Relaxed point defects in Sr2GeO4 (Pna21)

Each is one defect in a periodic cell, named by the atoms that it adds and removes. Nearby atoms may have rearranged, and its site needn't be the most stable one. Unless it was free, the lattice is the bulk crystal's, which may come from another functional.

One interstitial H atom (Ge16HO64Sr32, charge +1), loosely relaxed in r2SCAN:
113
Lattice="0 5.8769 -9.9359 0 -5.8769 -9.9359 -14.3062 0 0" pbc="T T T"
O -6.697 0.137 -17.667
O -0.092 -0.258 -17.201
Sr -8.96 1.341 -17.173
Sr -1.843 1.604 -17.152
O -3.607 -0.026 -16.27
Sr -12.561 1.142 -16.289
Sr -5.418 1.742 -16.243
O -10.085 -0.17 -15.603
Ge -10.942 -1.639 -15.043
Ge -3.786 -1.278 -15.029
Sr -7.78 -1.636 -14.913
Sr -0.651 -1.349 -14.921
O -7.766 1.682 -14.873
O -0.67 1.221 -14.824
O -5.392 -1.93 -14.7
O -12.56 -1.029 -14.692
H -12.533 2.996 -14.21
O -5.197 0.898 -13.809
O -12.4 1.987 -13.822
O -10.043 -2.069 -13.551
O -2.88 -0.845 -13.538
Sr -9.978 1.179 -13.493
Sr -2.979 1.721 -13.502
Ge -6.843 1.326 -13.386
Ge -14.107 1.584 -13.334
O -0.401 -2.778 -12.687
O -7.633 -0.129 -12.705
O -0.418 3.101 -12.667
O -7.082 -3.206 -12.275
O -7.049 2.671 -12.271
Sr -12.448 -1.603 -12.189
Sr -5.32 -1.343 -12.192
O -14.161 0.268 -12.201
Sr -5.307 4.55 -12.175
Sr -12.489 4.385 -12.062
O -3.546 -2.961 -11.308
O -10.696 0.041 -11.326
O -3.546 2.911 -11.321
Sr -8.862 4.121 -11.264
Sr -8.878 -1.747 -11.244
Sr -1.73 -1.183 -11.243
Sr -1.762 4.718 -11.237
O -11.376 -3.146 -10.641
O -4.246 0.211 -10.636
O -11.418 2.738 -10.643
Ge -10.501 -4.599 -10.064
Ge -3.362 -4.203 -10.057
Ge -10.52 1.289 -10.082
Ge -3.36 1.664 -10.075
Sr -13.675 -4.501 -9.938
Sr -6.5 -4.247 -9.943
O -6.534 -1.671 -9.902
O -13.664 -1.283 -9.879
Sr -13.656 1.301 -9.89
Sr -6.506 1.627 -9.933
O -6.523 4.193 -9.903
O -13.67 4.671 -9.873
O -8.908 1.917 -9.751
O -1.745 -4.82 -9.727
O -8.89 -3.967 -9.735
O -1.745 1.041 -9.747
O -1.96 -1.958 -8.803
O -9.121 -0.95 -8.798
O -1.963 3.91 -8.82
O -9.116 4.928 -8.831
O -11.424 -5.037 -8.59
O -4.266 -3.762 -8.571
O -11.415 0.854 -8.587
O -4.26 2.1 -8.583
Sr -11.4 -1.712 -8.545
Sr -4.25 -1.207 -8.523
Sr -11.388 4.156 -8.528
Sr -4.252 4.657 -8.511
Ge -0.29 -1.608 -8.389
Ge -7.449 -1.326 -8.408
Ge -0.301 4.292 -8.403
Ge -7.451 4.545 -8.419
O -13.867 -3.09 -7.701
O -6.709 0.147 -7.716
O -13.859 2.816 -7.722
O -7.214 -2.662 -7.283
O -0.04 -0.263 -7.273
O -7.24 3.204 -7.296
Sr -8.993 1.347 -7.236
Sr -1.839 1.602 -7.235
O -10.702 -2.905 -6.39
O -10.756 2.998 -6.356
O -3.609 -0.027 -6.34
Sr -12.561 1.233 -6.308
Sr -5.412 1.763 -6.302
O -2.894 3.15 -5.662
O -2.854 -2.704 -5.638
O -10.261 -0.102 -5.649
Ge -10.859 -1.678 -5.134
Ge -3.777 -1.267 -5.089
Sr -7.709 -1.636 -4.957
Sr -0.695 -1.283 -4.958
O -0.626 1.27 -4.931
O -7.794 1.665 -4.937
O -5.356 -1.962 -4.734
O -12.582 -1.512 -4.695
O -5.19 0.936 -3.875
O -12.326 1.863 -3.862
O -9.958 -2.13 -3.664
O -2.884 -0.811 -3.598
Sr -2.923 1.734 -3.553
Sr -10.019 1.271 -3.525
Ge -6.849 1.328 -3.456
Ge -14.012 1.609 -3.441
O -7.592 -0.146 -2.766
O -14.257 0.274 -2.319
O -10.668 0.033 -1.379
O -4.236 0.211 -0.677

One interstitial H atom (Ge16HO64Sr32, charge -1), loosely relaxed in r2SCAN:
113
Lattice="0 5.8769 -9.9359 0 -5.8769 -9.9359 -14.3062 0 0" pbc="T T T"
O -6.655 0.095 -17.712
O -0.075 -0.295 -17.159
Sr -8.938 1.242 -17.156
Sr -1.858 1.579 -17.157
O -3.616 -0.043 -16.303
Sr -12.577 1.256 -16.247
Sr -5.419 1.754 -16.218
O -9.878 -0.367 -15.573
Ge -10.907 -1.72 -15.007
Ge -3.755 -1.279 -15.045
O -7.733 1.649 -14.879
Sr -7.794 -1.734 -14.835
Sr -0.577 -1.299 -14.849
O -0.648 1.274 -14.849
O -5.366 -1.921 -14.72
O -12.439 -0.891 -14.673
O -12.416 2.183 -13.851
O -5.161 0.981 -13.772
Sr -10.096 1.352 -13.691
O -2.862 -0.811 -13.556
O -10.034 -2.265 -13.538
Sr -2.902 1.746 -13.486
Ge -6.845 1.299 -13.379
Ge -14.026 1.654 -13.373
O -0.473 -2.766 -12.671
O -7.537 -0.199 -12.699
O -0.502 3.088 -12.647
O -7.086 -3.224 -12.315
O -14.168 0.291 -12.268
O -7.107 2.628 -12.251
Sr -12.442 -1.584 -12.167
Sr -5.299 -1.366 -12.211
Sr -5.36 4.505 -12.221
Sr -12.492 4.297 -12.086
O -10.657 0.091 -11.441
O -3.536 -2.983 -11.329
Sr -8.906 -1.785 -11.318
Sr -1.736 -1.164 -11.252
O -3.576 2.911 -11.297
Sr -8.931 4.097 -11.277
Sr -1.772 4.712 -11.228
O -11.412 -3.112 -10.558
O -4.222 0.185 -10.627
O -11.404 2.739 -10.588
Ge -3.368 -4.226 -10.078
Ge -10.508 1.26 -10.12
Ge -3.37 1.658 -10.062
Ge -10.52 -4.572 -10.036
Sr -6.513 -4.267 -9.958
Sr -6.522 1.59 -9.962
Sr -13.672 -4.531 -9.945
O -6.492 -1.711 -9.939
O -13.698 -1.235 -9.885
Sr -13.651 1.309 -9.925
O -6.52 4.132 -9.903
O -13.692 4.657 -9.851
O -1.757 -4.844 -9.724
O -8.893 -3.979 -9.73
O -1.739 1.069 -9.75
O -8.905 1.891 -9.743
O -9.087 -0.967 -8.901
O -1.988 -1.956 -8.839
O -1.98 3.918 -8.796
O -9.109 4.885 -8.828
O -4.282 -3.79 -8.599
O -11.42 0.782 -8.645
O -4.27 2.078 -8.568
O -11.4 -5.022 -8.532
Ge -7.435 -1.365 -8.463
Sr -4.261 -1.236 -8.518
Sr -11.401 4.168 -8.493
Sr -4.281 4.649 -8.528
Sr -11.298 -1.73 -8.399
Ge -0.313 -1.624 -8.408
Ge -0.311 4.271 -8.377
Ge -7.444 4.499 -8.42
O -13.944 -3.163 -7.803
O -6.705 0.112 -7.768
O -13.87 2.775 -7.734
O -7.221 -2.715 -7.354
Sr -9.015 1.308 -7.255
O -7.24 3.172 -7.278
O -0.132 -0.31 -7.244
Sr -1.842 1.587 -7.218
O -3.615 -0.033 -6.35
O -10.825 2.925 -6.353
H -12.4 -1.858 -6.287
Sr -12.575 1.132 -6.306
Sr -5.449 1.704 -6.287
O -10.441 -3.147 -6.037
O -10.197 -0.322 -5.9
O -2.974 -2.769 -5.677
O -2.848 3.148 -5.637
Ge -11.176 -1.681 -5.157
Ge -3.813 -1.291 -5.115
Sr -7.96 -1.693 -5.045
O -7.819 1.538 -4.962
Sr -0.522 -1.26 -4.883
O -0.642 1.262 -4.914
O -5.457 -1.866 -4.809
O -12.421 -0.603 -4.325
O -12.407 2.176 -3.873
O -5.211 0.948 -3.84
O -10.126 -1.944 -3.616
O -2.883 -0.87 -3.634
Sr -10.259 0.984 -3.64
Sr -2.916 1.696 -3.563
Ge -6.902 1.265 -3.453
Ge -14.022 1.641 -3.433
O -7.612 -0.194 -2.722
O -14.287 0.321 -2.292
O -10.743 0.049 -1.322
O -4.234 0.184 -0.712

One interstitial H atom (Ge16HO64Sr32, atomic moments summing to 0.6 μB), relaxed in r2SCAN:
113
Lattice="0 5.8769 -9.9359 0 -5.8769 -9.9359 -14.3062 0 0" pbc="T T T"
O -6.704 0.13 -17.664
O -0.088 -0.286 -17.208
Sr -8.98 1.314 -17.157
Sr -1.849 1.584 -17.159
O -3.613 -0.035 -16.278
Sr -12.58 1.177 -16.229
Sr -5.421 1.75 -16.222
O -10.019 -0.243 -15.578
Ge -10.931 -1.686 -15.037
Ge -3.784 -1.279 -15.029
Sr -7.794 -1.662 -14.878
Sr -0.638 -1.318 -14.885
O -0.632 1.257 -14.86
O -7.774 1.687 -14.86
O -5.394 -1.918 -14.704
O -12.541 -1.046 -14.712
O -5.182 0.951 -13.789
O -12.339 1.967 -13.791
O -10.042 -2.144 -13.544
O -2.885 -0.836 -13.538
Sr -10.049 1.223 -13.513
Sr -2.904 1.715 -13.486
Ge -6.849 1.324 -13.377
Ge -14.005 1.597 -13.375
O -0.425 -2.807 -12.679
O -7.594 -0.154 -12.698
O -0.444 3.064 -12.672
O -7.076 -3.206 -12.28
O -14.22 0.248 -12.263
Sr -12.46 -1.61 -12.195
Sr -5.312 -1.347 -12.194
O -7.067 2.655 -12.246
Sr -12.475 4.262 -12.162
Sr -5.321 4.523 -12.185
O -3.546 -2.977 -11.318
Sr -8.881 -1.767 -11.267
Sr -1.73 -1.192 -11.253
O -10.692 0.019 -11.329
O -3.553 2.903 -11.312
Sr -8.883 4.101 -11.249
Sr -1.743 4.687 -11.245
O -11.412 -3.181 -10.647
O -4.26 0.204 -10.617
O -11.401 2.717 -10.623
Ge -10.521 -4.622 -10.066
Ge -3.369 -4.22 -10.067
Ge -10.514 1.259 -10.076
Ge -3.37 1.658 -10.065
Sr -13.671 -4.567 -9.938
Sr -6.514 -4.268 -9.942
O -6.515 -1.703 -9.902
O -13.668 -1.255 -9.869
Sr -13.666 1.302 -9.939
Sr -6.51 1.613 -9.932
O -6.522 4.175 -9.884
O -13.681 4.616 -9.885
O -1.759 -4.857 -9.739
O -8.911 -3.982 -9.739
O -1.754 1.032 -9.745
O -8.903 1.891 -9.742
O -1.973 -1.996 -8.845
O -9.101 -0.959 -8.835
O -1.975 3.895 -8.818
O -9.12 4.905 -8.819
O -11.421 -5.049 -8.571
O -4.272 -3.783 -8.578
Sr -11.354 -1.751 -8.557
O -11.417 0.819 -8.589
O -4.266 2.099 -8.571
Sr -4.243 -1.229 -8.521
Sr -11.405 4.145 -8.524
Sr -4.258 4.657 -8.519
Ge -0.313 -1.621 -8.402
Ge -7.44 -1.346 -8.417
Ge -0.308 4.26 -8.404
Ge -7.454 4.529 -8.403
O -13.903 -3.12 -7.738
O -6.7 0.129 -7.728
O -13.872 2.777 -7.734
O -7.235 -2.683 -7.291
O -0.18 -0.281 -7.262
O -7.244 3.193 -7.275
Sr -8.995 1.323 -7.231
Sr -1.856 1.603 -7.225
H -12.657 -1.316 -6.538
O -10.765 2.952 -6.357
O -10.705 -2.963 -6.299
O -3.619 -0.034 -6.339
Sr -12.581 1.178 -6.307
Sr -5.425 1.745 -6.289
O -2.916 -2.735 -5.653
O -10.091 -0.215 -5.665
O -2.885 3.149 -5.642
Ge -10.939 -1.683 -5.098
Ge -3.804 -1.28 -5.095
Sr -7.801 -1.631 -4.973
Sr -0.684 -1.315 -4.935
O -0.644 1.247 -4.916
O -7.785 1.63 -4.931
O -5.414 -1.91 -4.764
O -12.562 -1.062 -4.699
O -5.184 0.945 -3.856
O -12.34 1.946 -3.869
O -10.038 -2.086 -3.598
O -2.896 -0.849 -3.603
Sr -2.907 1.713 -3.554
Sr -10.063 1.187 -3.545
Ge -6.851 1.312 -3.442
Ge -14.006 1.591 -3.442
O -7.586 -0.152 -2.727
O -14.234 0.25 -2.321
O -10.703 -0.001 -1.365
O -4.26 0.203 -0.687

One interstitial Li atom (Ge16LiO64Sr32, charge +1), loosely relaxed in r2SCAN:
113
Lattice="0 5.8769 -9.9359 0 -5.8769 -9.9359 -14.3062 0 0" pbc="T T T"
O -6.714 0.175 -17.697
O -0.076 -0.25 -17.252
Sr -8.998 1.217 -17.172
O -3.623 0.01 -16.264
Sr -12.567 1.17 -16.254
Sr -5.458 1.769 -16.228
O -10.067 -0.237 -15.575
Ge -10.947 -1.692 -15.015
Ge -3.791 -1.251 -15.028
Sr -0.648 -1.305 -14.915
O -0.599 1.267 -14.892
Sr -7.79 -1.638 -14.824
O -7.789 1.572 -14.848
O -5.396 -1.891 -14.682
O -12.561 -1.051 -14.719
O -12.312 2.01 -13.85
O -5.18 0.953 -13.775
O -10.047 -2.098 -13.511
O -2.874 -0.822 -13.545
Sr -2.892 1.732 -13.513
O -10.044 3.697 -13.496
Sr -10.059 1.145 -13.44
Ge -6.845 1.31 -13.355
Ge -13.977 1.617 -13.41
O -0.446 -2.794 -12.695
O -0.405 3.084 -12.696
O -7.577 -0.111 -12.558
O -7.09 -3.141 -12.298
O -14.19 0.279 -12.286
O -7.088 2.741 -12.342
Sr -12.488 -1.611 -12.214
Sr -5.301 -1.343 -12.175
Sr -12.462 4.283 -12.164
O -3.547 -2.958 -11.308
Sr -1.729 -1.167 -11.277
O -10.73 -0.012 -11.251
O -3.533 2.909 -11.332
Sr -1.729 4.703 -11.266
Sr -8.902 -1.786 -11.207
Sr -8.901 4.106 -11.202
O -11.433 -3.17 -10.632
O -4.278 0.228 -10.615
O -11.367 2.734 -10.605
Ge -10.532 -4.617 -10.074
Ge -3.377 -4.195 -10.051
Ge -3.365 1.676 -10.07
Sr -6.531 -4.353 -10.034
Ge -10.522 1.263 -10.034
Sr -13.686 1.357 -9.977
Sr -6.487 1.64 -9.979
Sr -13.686 -4.595 -9.941
O -13.728 -1.21 -9.914
O -6.525 4.181 -9.88
O -13.677 4.598 -9.909
O -6.529 -1.806 -9.831
O -1.768 -4.843 -9.73
O -8.915 -4.001 -9.735
O -1.76 1.026 -9.742
O -8.884 1.84 -9.725
O -1.988 -1.999 -8.844
O -1.967 3.897 -8.834
O -9.121 4.865 -8.773
Sr -11.587 -1.702 -8.653
O -9.15 -1.018 -8.698
O -11.422 -5.074 -8.584
O -4.292 -3.76 -8.566
O -11.441 0.841 -8.553
O -4.258 2.132 -8.583
Sr -4.226 -1.191 -8.531
Sr -11.425 4.131 -8.484
Sr -4.232 4.679 -8.504
Ge -0.34 -1.592 -8.422
Ge -7.414 -1.31 -8.387
Ge -0.305 4.275 -8.42
Ge -7.436 4.536 -8.386
O -13.83 -3.055 -7.779
O -6.653 0.193 -7.826
O -13.861 2.809 -7.724
O -0.099 -0.277 -7.279
Sr -1.835 -4.265 -7.224
Sr -8.947 1.383 -7.194
Sr -1.844 1.614 -7.228
O -7.215 3.236 -7.225
O -7.482 -2.519 -7.085
Li -9.361 -1.727 -7.01
O -10.734 -2.868 -6.415
O -3.604 -0.01 -6.352
Sr -12.61 1.199 -6.303
Sr -5.396 1.772 -6.285
O -10.746 2.919 -6.304
O -2.816 -2.687 -5.651
O -9.858 -0.393 -5.665
O -2.912 3.173 -5.669
Ge -3.741 -1.257 -5.103
Ge -10.928 -1.726 -5.045
Sr -0.611 -1.294 -4.937
O -0.616 1.274 -4.938
O -7.792 1.656 -4.912
O -5.333 -1.928 -4.763
O -12.48 -0.971 -4.755
Sr -7.717 -1.699 -4.663
O -12.334 1.992 -3.862
O -5.186 0.966 -3.842
O -2.86 -0.799 -3.606
Sr -10.066 1.202 -3.577
Sr -2.896 1.748 -3.554
Ge -6.848 1.355 -3.429
Ge -14 1.615 -3.447
O -7.555 -0.087 -2.631
O -14.216 0.264 -2.337
Sr -5.261 -1.322 -2.246
O -10.688 0.023 -1.395
O -4.257 0.22 -0.674

One interstitial Li atom (Ge16LiO64Sr32, charge -1), loosely relaxed in r2SCAN:
113
Lattice="0 5.8769 -9.9359 0 -5.8769 -9.9359 -14.3062 0 0" pbc="T T T"
O -6.657 0.117 -17.746
Sr -8.953 1.131 -17.178
O -0.017 -0.353 -17.133
Sr -1.8 1.547 -17.095
O -3.61 -0.031 -16.252
Sr -12.561 1.255 -16.283
Sr -5.448 1.748 -16.207
O -9.912 -0.437 -15.62
Ge -11.004 -1.762 -14.958
Ge -3.759 -1.307 -15.029
O -0.636 1.199 -14.864
O -7.769 1.523 -14.853
Sr -7.824 -1.701 -14.813
Sr -0.394 -1.469 -14.826
O -5.407 -1.845 -14.692
O -12.347 -0.621 -14.609
O -12.466 -3.186 -14.144
O -12.411 2.144 -13.775
O -5.16 0.996 -13.738
Sr -10.179 1.189 -13.66
O -10.013 -2.187 -13.5
O -2.817 -0.921 -13.547
Sr -2.874 1.683 -13.514
Ge -14.035 1.612 -13.395
Ge -6.849 1.278 -13.348
O -0.498 3.06 -12.666
O -0.218 -2.887 -12.466
O -7.502 -0.158 -12.528
O -7.138 2.715 -12.353
O -7.086 -3.18 -12.305
O -14.21 0.276 -12.257
Sr -12.437 -1.519 -12.175
Sr -5.272 -1.405 -12.194
Sr -12.465 4.304 -12.172
Sr -5.281 4.512 -12.208
O -10.657 0.08 -11.364
O -3.489 -3.005 -11.279
Sr -8.9 -1.801 -11.258
Sr -1.677 -1.218 -11.257
O -3.561 2.855 -11.326
Sr -8.955 4.098 -11.257
Sr -1.79 4.672 -11.224
O -11.432 -3.136 -10.631
O -4.239 0.163 -10.615
O -11.36 2.78 -10.579
Ge -10.542 -4.594 -10.072
Sr -13.79 -4.473 -10.139
Sr -6.539 -4.391 -10.052
Ge -10.5 1.288 -10.08
Ge -3.357 1.626 -10.067
Ge -3.373 -4.242 -10.016
Sr -13.664 1.385 -9.998
Sr -6.487 1.601 -10.009
O -6.505 -1.852 -9.863
O -6.494 4.119 -9.904
O -13.712 4.694 -9.925
O -13.696 -1.14 -9.821
O -8.914 -4.002 -9.743
O -1.736 1.015 -9.741
O -8.871 1.854 -9.722
O -1.789 -4.898 -9.604
O -1.966 -2 -8.831
O -1.952 3.884 -8.783
O -9.088 4.849 -8.838
O -9.124 -1.053 -8.741
O -11.43 -5.068 -8.595
O -4.328 -3.788 -8.571
Sr -11.547 -1.744 -8.578
O -11.428 0.792 -8.628
O -4.248 2.088 -8.584
Sr -4.224 -1.241 -8.531
Sr -11.397 4.177 -8.461
Sr -4.237 4.642 -8.48
Ge -0.33 -1.593 -8.36
Ge -7.393 -1.346 -8.421
Ge -0.281 4.288 -8.421
Ge -7.416 4.486 -8.422
O -6.635 0.166 -7.873
O -13.832 -3.102 -7.83
O -13.812 2.783 -7.828
Sr -8.953 1.349 -7.214
Sr -1.831 1.61 -7.218
O -7.199 3.195 -7.247
O -7.428 -2.558 -7.122
O -0.134 -0.34 -7.136
Li -9.322 -1.798 -7.017
O -10.485 -3.071 -6.385
O -3.594 -0.062 -6.373
Sr -12.589 1.219 -6.363
Sr -5.38 1.735 -6.254
O -10.771 2.913 -6.34
O -9.936 -0.414 -5.803
O -2.973 -2.8 -5.678
O -2.994 3.078 -5.689
Ge -11.181 -1.738 -5.223
Ge -3.786 -1.309 -5.128
O -0.624 1.525 -4.961
O -7.786 1.568 -4.927
O -5.429 -1.861 -4.795
Sr -7.866 -1.727 -4.693
Sr -0.531 -1.094 -4.733
O -12.642 0.176 -3.993
O -5.158 1.003 -3.795
Sr -10.318 1.119 -3.69
O -10.173 -2.073 -3.643
O -2.892 -0.876 -3.638
Ge -13.81 1.572 -3.522
Sr -2.757 1.675 -3.492
Ge -6.856 1.308 -3.431
O -7.525 -0.139 -2.618
O -0.343 0.355 -2.416
O -10.717 0.059 -1.399
O -4.223 0.167 -0.677

One interstitial Li atom (Ge16LiO64Sr32, atomic moments summing to 0.7 μB), loosely relaxed in r2SCAN:
113
Lattice="0 5.8769 -9.9359 0 -5.8769 -9.9359 -14.3062 0 0" pbc="T T T"
O -11.435 0.751 -18.539
O -6.657 0.137 -17.742
O -0.054 -0.253 -17.233
Sr -8.951 1.161 -17.184
Sr -1.823 1.611 -17.138
O -3.619 0.014 -16.263
Sr -12.527 1.227 -16.25
Sr -5.459 1.772 -16.23
O -9.978 -0.305 -15.555
Ge -10.938 -1.708 -14.987
Ge -3.785 -1.249 -15.029
Sr -0.613 -1.312 -14.893
O -0.629 1.238 -14.867
O -7.756 1.572 -14.873
Sr -7.809 -1.693 -14.796
O -5.392 -1.888 -14.693
O -12.507 -0.948 -14.693
O -5.17 0.963 -13.766
O -12.364 2.05 -13.809
O -10.046 -2.179 -13.502
O -2.874 -0.825 -13.541
Sr -10.083 1.237 -13.527
Sr -2.891 1.737 -13.508
Ge -6.845 1.3 -13.367
Ge -14.015 1.615 -13.39
O -0.488 -2.771 -12.665
O -0.456 3.082 -12.684
O -7.559 -0.132 -12.578
O -7.111 2.726 -12.353
O -7.092 -3.148 -12.323
O -14.212 0.281 -12.258
Sr -12.486 -1.591 -12.183
Sr -5.298 -1.35 -12.183
Sr -12.46 4.278 -12.146
O -3.548 -2.964 -11.296
Sr -1.741 -1.158 -11.253
O -10.706 0.021 -11.314
O -3.537 2.907 -11.32
Sr -8.924 -1.809 -11.242
Sr -8.932 4.098 -11.243
Sr -1.744 4.714 -11.249
O -11.442 -3.156 -10.586
O -4.245 0.215 -10.615
O -11.347 2.744 -10.606
Ge -10.537 -4.616 -10.069
Ge -10.506 1.259 -10.063
Ge -3.357 1.675 -10.059
Sr -6.529 -4.351 -10.047
Ge -3.376 -4.203 -10.041
Sr -13.673 1.368 -9.973
Sr -6.486 1.619 -10.007
Sr -13.683 -4.594 -9.927
O -6.511 -1.804 -9.874
O -13.72 -1.187 -9.882
O -6.515 4.135 -9.894
O -13.698 4.591 -9.905
O -8.908 -4.025 -9.751
O -1.768 -4.842 -9.701
O -1.746 1.044 -9.723
O -8.872 1.831 -9.736
O -1.985 -1.982 -8.823
O -1.974 3.906 -8.811
O -9.107 4.837 -8.795
O -9.128 -1.034 -8.737
O -4.295 -3.76 -8.565
Sr -11.56 -1.713 -8.566
O -11.435 0.842 -8.585
O -4.258 2.119 -8.576
Sr -4.233 -1.198 -8.523
Sr -11.413 4.118 -8.477
Sr -4.249 4.674 -8.497
Ge -0.333 -1.592 -8.399
Ge -7.397 -1.32 -8.425
Ge -0.309 4.28 -8.406
Ge -7.424 4.505 -8.403
O -6.641 0.186 -7.86
O -13.838 -3.076 -7.792
O -13.865 2.807 -7.721
O -0.098 -0.296 -7.23
Sr -8.966 1.35 -7.207
Sr -1.843 1.612 -7.212
O -7.221 3.221 -7.22
O -7.41 -2.538 -7.135
Li -9.324 -1.778 -7.029
O -10.532 -3.038 -6.499
O -3.606 -0.008 -6.351
Sr -12.608 1.206 -6.304
Sr -5.414 1.753 -6.283
O -10.775 2.911 -6.297
O -9.914 -0.435 -5.782
O -2.9 3.179 -5.667
O -2.816 -2.686 -5.641
Ge -11.131 -1.728 -5.168
Ge -3.738 -1.255 -5.099
Sr -0.523 -1.237 -4.869
O -0.628 1.313 -4.923
O -7.804 1.583 -4.927
O -5.345 -1.906 -4.768
Sr -7.798 -1.705 -4.7
O -12.388 -0.543 -4.435
O -12.391 2.195 -3.856
O -5.193 0.977 -3.833
Sr -10.227 1.059 -3.666
O -10.102 -2.107 -3.647
O -2.85 -0.789 -3.608
Sr -2.899 1.759 -3.545
Ge -6.872 1.327 -3.432
Ge -14.009 1.653 -3.43
O -7.536 -0.117 -2.615
Sr -5.277 -1.335 -2.256
O -14.252 0.31 -2.311
O -10.707 0.037 -1.399
O -4.245 0.207 -0.673

One interstitial Al atom (AlGe16O64Sr32, charge +3), loosely relaxed in r2SCAN:
113
Lattice="0 5.8769 -9.9359 0 -5.8769 -9.9359 -14.3062 0 0" pbc="T T T"
O -11.418 0.729 -18.544
O -6.719 0.182 -17.716
O -0.13 -0.24 -17.274
Sr -9.003 1.054 -17.187
Sr -12.602 1.12 -16.39
O -3.622 0.035 -16.27
Sr -5.448 1.734 -16.223
O -9.992 -0.305 -15.546
Ge -10.943 -1.718 -14.999
Ge -3.776 -1.234 -15.039
Sr -0.63 -1.287 -14.949
O -0.505 1.329 -14.945
Sr -7.76 -1.677 -14.768
O -7.78 1.584 -14.845
O -5.365 -1.903 -14.666
O -12.522 -0.971 -14.747
O -12.188 2.244 -14.136
O -5.172 0.928 -13.776
O -2.828 -0.785 -13.579
Sr -2.881 1.751 -13.558
O -10.068 -2.12 -13.48
Ge -13.855 1.75 -13.516
O -9.989 3.592 -13.466
Sr -10 1.024 -13.4
Ge -6.832 1.295 -13.356
O -0.278 3.18 -12.754
O -0.459 -2.733 -12.731
O -7.602 -0.11 -12.556
O -13.943 0.432 -12.358
O -7.088 -3.121 -12.329
Sr -12.499 -1.62 -12.256
O -7.055 2.729 -12.332
Sr -5.283 -1.34 -12.195
Sr -5.196 4.54 -12.184
Sr -12.473 4.414 -12.064
O -3.491 2.889 -11.369
O -3.546 -2.945 -11.323
Sr -1.739 -1.151 -11.318
Sr -1.736 4.727 -11.289
Sr -8.911 -1.839 -11.24
O -10.734 -0.071 -11.183
Sr -8.897 4.065 -11.154
O -11.467 -3.193 -10.65
O -4.309 0.228 -10.618
O -11.332 2.728 -10.644
Ge -10.539 -4.614 -10.074
Sr -6.567 -4.461 -10.101
Ge -3.403 -4.18 -10.059
Ge -3.362 1.667 -10.093
Sr -13.738 -4.566 -9.953
O -13.805 -1.151 -9.978
Ge -10.522 1.259 -10.026
Sr -13.709 1.419 -10.026
Sr -6.458 1.653 -10.006
O -6.504 4.163 -9.871
O -13.672 4.619 -9.915
O -6.631 -1.889 -9.796
O -1.765 0.985 -9.781
O -1.81 -4.864 -9.722
O -8.95 -3.951 -9.665
O -8.864 1.759 -9.702
O -2.003 -2.032 -8.878
O -1.952 3.848 -8.892
Sr -11.738 -1.638 -8.818
O -9.102 4.789 -8.736
O -4.336 -3.736 -8.584
O -4.25 2.131 -8.604
Ge -0.377 -1.571 -8.459
Sr -4.186 -1.179 -8.548
O -9.241 -1.024 -8.524
O -11.448 0.869 -8.542
Sr -11.437 4.066 -8.482
Sr -4.185 4.684 -8.514
Ge -7.413 -1.277 -8.38
Ge -0.318 4.281 -8.441
Ge -7.396 4.509 -8.373
O -13.8 -3.021 -7.86
O -6.669 0.197 -7.826
O -13.841 2.841 -7.729
O -0.11 -0.279 -7.298
Sr -1.843 1.628 -7.255
Sr -1.848 -4.237 -7.25
Sr -8.925 1.485 -7.173
O -7.178 3.236 -7.183
O -7.773 -2.392 -6.97
Al -9.435 -1.724 -6.913
O -10.718 -2.864 -6.495
O -3.598 -0.005 -6.373
Sr -12.663 1.212 -6.326
Sr -5.353 1.784 -6.281
O -10.754 2.875 -6.269
O -2.771 -2.662 -5.666
O -9.818 -0.609 -5.661
O -2.907 3.197 -5.709
Ge -3.732 -1.254 -5.127
Sr -0.615 -1.248 -4.954
O -0.639 1.29 -4.952
Ge -11.115 -2.021 -4.865
O -7.858 1.586 -4.878
O -5.322 -1.959 -4.824
O -12.422 -0.875 -4.705
Sr -7.668 -1.688 -4.477
O -5.211 0.938 -3.874
O -12.367 2.054 -3.902
O -2.873 -0.79 -3.617
Sr -10.155 1.146 -3.641
Sr -2.925 1.766 -3.577
Ge -14.028 1.665 -3.469
Ge -6.857 1.342 -3.42
O -7.505 -0.072 -2.521
O -14.225 0.333 -2.331
O -10.611 0.042 -1.419
O -4.274 0.232 -0.691
